Relaxed crystal structures

Hf2N2Te (P63/mmc), relaxed in r2SCAN:
{"group": "P6_3/mmc", "cell": {"a": 3.572, "c": 15.425}, "sites": [["Te", "2c", "1/3", "2/3", 0.25], ["Hf", "4f", "1/3", "2/3", 0.5871], ["N", "4f", "1/3", "2/3", 0.0547]]}
